Relaxed surfaces of IrBiO4 (C2/c)

Miller indices refer to the conventional cell with roughly a = 11.8 Å, b = 4.9 Å, c = 5.4 Å, beta = 105.0°. A slab's termination, or an adsorbate's site, needn't be the most stable one. Unless it was free, the lattice is the bulk crystal's, which may come from another functional.

A (100) slab (8 Bi, 8 Ir and 32 O atoms), relaxed in r2SCAN:
48
Lattice="4.8447 0 0 0 10.7102 0 0 0 25.8575" pbc="T T F"
Bi 0.959 1.415 7.796
Bi 0.96 6.77 7.796
O 2.883 2.06 8.334
O 1.868 4.826 8.295
O 2.883 7.415 8.334
O 1.868 10.182 8.295
O 4.617 0.329 9.346
O 4.617 5.684 9.346
O 0.299 2.852 9.4
O 0.299 8.207 9.4
Ir 1.229 4.495 10.044
Ir 1.229 9.85 10.044
Ir 3.569 1.832 10.106
Ir 3.569 7.187 10.106
O 2.126 0.702 10.804
O 2.661 3.395 10.783
O 2.126 6.057 10.804
O 2.661 8.75 10.783
O 0.431 4.152 11.816
O 0.431 9.508 11.816
O 4.336 1.497 11.861
O 4.336 6.852 11.861
Bi 1.181 2.325 12.908
Bi 1.181 7.68 12.908
Bi 3.665 4.983 12.97
Bi 3.665 10.338 12.97
O 0.507 0.452 14.02
O 0.507 5.807 14.02
O 4.402 3.147 14.068
O 4.402 8.502 14.067
O 2.707 1.25 15.077
O 2.166 3.907 15.108
O 2.707 6.605 15.077
O 2.166 9.262 15.108
Ir 1.271 0.129 15.781
Ir 3.603 2.819 15.832
Ir 1.271 5.484 15.781
Ir 3.603 8.174 15.832
O 0.228 1.635 16.531
O 4.527 4.478 16.473
O 0.228 6.99 16.531
O 4.527 9.833 16.473
O 2.963 2.48 17.567
O 1.956 5.249 17.555
O 2.963 7.835 17.567
O 1.956 10.604 17.555
Bi 3.886 0.534 18.075
Bi 3.886 5.889 18.075

A (100) slab with Cl added as an adsorbate (16 Bi, 1 Cl, 16 Ir and 64 O atoms, net moment 0.3 μB), relaxed in r2SCAN with the first 68 atoms held:
97
Lattice="9.6895 0 0 0 10.7102 0 0 0 25.8575" pbc="T T F"
Bi 0.959 1.415 6.546
Bi 5.804 1.415 6.546
Bi 0.96 6.77 6.546
Bi 5.804 6.77 6.546
O 1.868 4.826 7.045
O 6.713 4.826 7.045
O 1.868 10.182 7.045
O 6.713 10.182 7.045
O 2.883 2.06 7.084
O 7.728 2.06 7.084
O 2.883 7.415 7.084
O 7.728 7.415 7.084
O 4.617 0.329 8.096
O 9.462 0.329 8.096
O 4.617 5.684 8.096
O 9.461 5.684 8.096
O 0.299 2.852 8.15
O 5.144 2.852 8.15
O 0.299 8.207 8.15
O 5.144 8.207 8.15
Ir 1.229 4.495 8.794
Ir 6.073 4.495 8.794
Ir 1.229 9.85 8.794
Ir 6.073 9.85 8.794
Ir 3.569 1.832 8.856
Ir 8.414 1.832 8.856
Ir 3.569 7.187 8.856
Ir 8.414 7.187 8.856
O 2.661 3.395 9.533
O 7.506 3.395 9.533
O 2.661 8.75 9.533
O 7.506 8.75 9.533
O 2.126 0.702 9.554
O 6.97 0.702 9.554
O 2.126 6.057 9.554
O 6.97 6.057 9.554
O 4.336 1.497 10.611
O 9.181 1.497 10.611
O 0.431 4.152 10.566
O 5.276 4.152 10.566
O 4.336 6.852 10.611
O 9.181 6.852 10.611
O 0.431 9.508 10.566
O 5.276 9.508 10.566
Bi 1.181 2.325 11.658
Bi 6.026 2.325 11.658
Bi 3.665 4.983 11.72
Bi 8.509 4.983 11.72
Bi 1.181 7.68 11.658
Bi 6.026 7.68 11.658
Bi 3.665 10.338 11.72
Bi 8.51 10.338 11.72
O 0.507 0.452 12.77
O 5.352 0.452 12.77
O 4.402 3.147 12.818
O 9.247 3.147 12.818
O 0.507 5.807 12.77
O 5.352 5.807 12.77
O 4.402 8.502 12.817
O 9.247 8.502 12.817
O 2.707 1.25 13.827
O 7.552 1.25 13.827
O 2.707 6.605 13.827
O 7.552 6.605 13.827
O 2.166 3.907 13.858
O 7.011 3.907 13.858
O 2.166 9.262 13.858
O 7.011 9.262 13.858
Ir 1.273 0.126 14.527
Ir 1.278 5.481 14.525
Ir 6.118 5.488 14.532
Ir 6.084 0.143 14.555
Ir 3.627 2.808 14.58
Ir 8.444 2.82 14.585
Ir 3.627 8.197 14.591
Ir 8.446 8.181 14.581
O 5.101 1.687 15.218
O 4.528 4.486 15.215
O 9.373 4.479 15.218
O 4.528 9.824 15.185
O 9.374 9.835 15.211
O 0.23 1.642 15.272
O 0.23 6.987 15.274
O 5.079 6.994 15.281
O 2.938 2.539 16.312
O 7.813 2.484 16.312
O 1.955 5.261 16.294
O 6.813 5.254 16.296
O 2.957 7.826 16.302
O 7.808 7.839 16.307
O 1.909 10.581 16.301
O 6.845 10.627 16.274
Bi 8.786 0.544 16.847
Bi 3.886 5.888 16.833
Bi 8.746 5.89 16.829
Bi 3.684 0.671 17.076
Cl 2.333 1.086 19.226

A (100) slab with Cl added as an adsorbate (16 Bi, 1 Cl, 16 Ir and 64 O atoms, net moment 0.1 μB), relaxed in r2SCAN with the first 68 atoms held:
97
Lattice="9.6895 0 0 0 10.7102 0 0 0 25.8575" pbc="T T F"
Bi 0.959 1.415 6.546
Bi 5.804 1.415 6.546
Bi 0.96 6.77 6.546
Bi 5.804 6.77 6.546
O 1.868 4.826 7.045
O 6.713 4.826 7.045
O 1.868 10.182 7.045
O 6.713 10.182 7.045
O 2.883 2.06 7.084
O 7.728 2.06 7.084
O 2.883 7.415 7.084
O 7.728 7.415 7.084
O 4.617 0.329 8.096
O 9.462 0.329 8.096
O 4.617 5.684 8.096
O 9.461 5.684 8.096
O 0.299 2.852 8.15
O 5.144 2.852 8.15
O 0.299 8.207 8.15
O 5.144 8.207 8.15
Ir 1.229 4.495 8.794
Ir 6.073 4.495 8.794
Ir 1.229 9.85 8.794
Ir 6.073 9.85 8.794
Ir 3.569 1.832 8.856
Ir 8.414 1.832 8.856
Ir 3.569 7.187 8.856
Ir 8.414 7.187 8.856
O 2.661 3.395 9.533
O 7.506 3.395 9.533
O 2.661 8.75 9.533
O 7.506 8.75 9.533
O 2.126 0.702 9.554
O 6.97 0.702 9.554
O 2.126 6.057 9.554
O 6.97 6.057 9.554
O 4.336 1.497 10.611
O 9.181 1.497 10.611
O 0.431 4.152 10.566
O 5.276 4.152 10.566
O 4.336 6.852 10.611
O 9.181 6.852 10.611
O 0.431 9.508 10.566
O 5.276 9.508 10.566
Bi 1.181 2.325 11.658
Bi 6.026 2.325 11.658
Bi 3.665 4.983 11.72
Bi 8.509 4.983 11.72
Bi 1.181 7.68 11.658
Bi 6.026 7.68 11.658
Bi 3.665 10.338 11.72
Bi 8.51 10.338 11.72
O 0.507 0.452 12.77
O 5.352 0.452 12.77
O 4.402 3.147 12.818
O 9.247 3.147 12.818
O 0.507 5.807 12.77
O 5.352 5.807 12.77
O 4.402 8.502 12.817
O 9.247 8.502 12.817
O 2.707 1.25 13.827
O 7.552 1.25 13.827
O 2.707 6.605 13.827
O 7.552 6.605 13.827
O 2.166 3.907 13.858
O 7.011 3.907 13.858
O 2.166 9.262 13.858
O 7.011 9.262 13.858
Ir 1.278 0.139 14.54
Ir 6.114 0.153 14.532
Ir 1.278 5.486 14.536
Ir 6.113 5.488 14.535
Ir 3.607 2.818 14.606
Ir 8.45 2.822 14.587
Ir 3.594 8.172 14.575
Ir 8.444 8.178 14.582
O 5.108 1.678 15.206
O 4.527 4.499 15.24
O 9.377 4.479 15.229
O 4.539 9.814 15.238
O 9.368 9.842 15.22
O 0.231 1.64 15.288
O 0.227 6.988 15.28
O 5.07 7.005 15.283
O 7.805 2.481 16.312
O 2.906 2.554 16.255
O 1.973 5.258 16.298
O 6.807 5.259 16.301
O 2.883 7.806 16.251
O 7.804 7.842 16.308
O 1.96 10.596 16.308
O 6.789 10.625 16.311
Bi 8.729 0.524 16.838
Bi 8.737 5.899 16.835
Bi 3.935 0.32 16.938
Bi 3.9 5.94 16.857
Cl 4 9.165 18.764

A (100) slab (16 Bi, 16 Ir and 64 O atoms), relaxed in r2SCAN with the first 68 atoms held:
96
Lattice="9.6895 0 0 0 10.7102 0 0 0 25.8575" pbc="T T F"
Bi 0.959 1.415 6.546
Bi 5.804 1.415 6.546
Bi 0.96 6.77 6.546
Bi 5.804 6.77 6.546
O 1.868 4.826 7.045
O 6.713 4.826 7.045
O 1.868 10.182 7.045
O 6.713 10.182 7.045
O 2.883 2.06 7.084
O 7.728 2.06 7.084
O 2.883 7.415 7.084
O 7.728 7.415 7.084
O 4.617 0.329 8.096
O 9.462 0.329 8.096
O 4.617 5.684 8.096
O 9.461 5.684 8.096
O 0.299 2.852 8.15
O 5.144 2.852 8.15
O 0.299 8.207 8.15
O 5.144 8.207 8.15
Ir 1.229 4.495 8.794
Ir 6.073 4.495 8.794
Ir 1.229 9.85 8.794
Ir 6.073 9.85 8.794
Ir 3.569 1.832 8.856
Ir 8.414 1.832 8.856
Ir 3.569 7.187 8.856
Ir 8.414 7.187 8.856
O 2.661 3.395 9.533
O 7.506 3.395 9.533
O 2.661 8.75 9.533
O 7.506 8.75 9.533
O 2.126 0.702 9.554
O 6.97 0.702 9.554
O 2.126 6.057 9.554
O 6.97 6.057 9.554
O 4.336 1.497 10.611
O 9.181 1.497 10.611
O 0.431 4.152 10.566
O 5.276 4.152 10.566
O 4.336 6.852 10.611
O 9.181 6.852 10.611
O 0.431 9.508 10.566
O 5.276 9.508 10.566
Bi 1.181 2.325 11.658
Bi 6.026 2.325 11.658
Bi 3.665 4.983 11.72
Bi 8.509 4.983 11.72
Bi 1.181 7.68 11.658
Bi 6.026 7.68 11.658
Bi 3.665 10.338 11.72
Bi 8.51 10.338 11.72
O 0.507 0.452 12.77
O 5.352 0.452 12.77
O 4.402 3.147 12.818
O 9.247 3.147 12.818
O 0.507 5.807 12.77
O 5.352 5.807 12.77
O 4.402 8.502 12.817
O 9.247 8.502 12.817
O 2.707 1.25 13.827
O 7.552 1.25 13.827
O 2.707 6.605 13.827
O 7.552 6.605 13.827
O 2.166 3.907 13.858
O 7.011 3.907 13.858
O 2.166 9.262 13.858
O 7.011 9.262 13.858
Ir 1.271 0.127 14.531
Ir 6.114 0.129 14.532
Ir 1.272 5.483 14.53
Ir 6.115 5.485 14.531
Ir 3.604 2.817 14.583
Ir 8.448 2.819 14.582
Ir 3.603 8.174 14.583
Ir 8.448 8.174 14.582
O 4.525 4.479 15.222
O 9.373 4.477 15.223
O 4.525 9.833 15.224
O 9.371 9.832 15.222
O 0.227 1.632 15.279
O 5.069 1.63 15.281
O 0.229 6.989 15.28
O 5.072 6.99 15.281
O 2.966 2.482 16.322
O 7.808 2.479 16.317
O 1.955 5.248 16.306
O 6.801 5.249 16.304
O 2.965 7.836 16.319
O 7.811 7.834 16.318
O 1.949 10.597 16.309
O 6.802 10.605 16.305
Bi 3.878 0.532 16.828
Bi 8.733 0.532 16.825
Bi 3.885 5.887 16.826
Bi 8.732 5.885 16.824
